Relaxed crystal structures

TcRhAlSi (Pmma), relaxed in r2SCAN:
{"group": "Pmma", "cell": {"a": 4.174, "b": 2.943, "c": 8.461}, "sites": [["Rh", "2e", 0.25, 0, 0.1274], ["Tc", "2e", 0.25, 0, 0.6206], ["Al", "2f", 0.25, 0.5, 0.8766], ["Si", "2f", 0.25, 0.5, 0.3784]]}
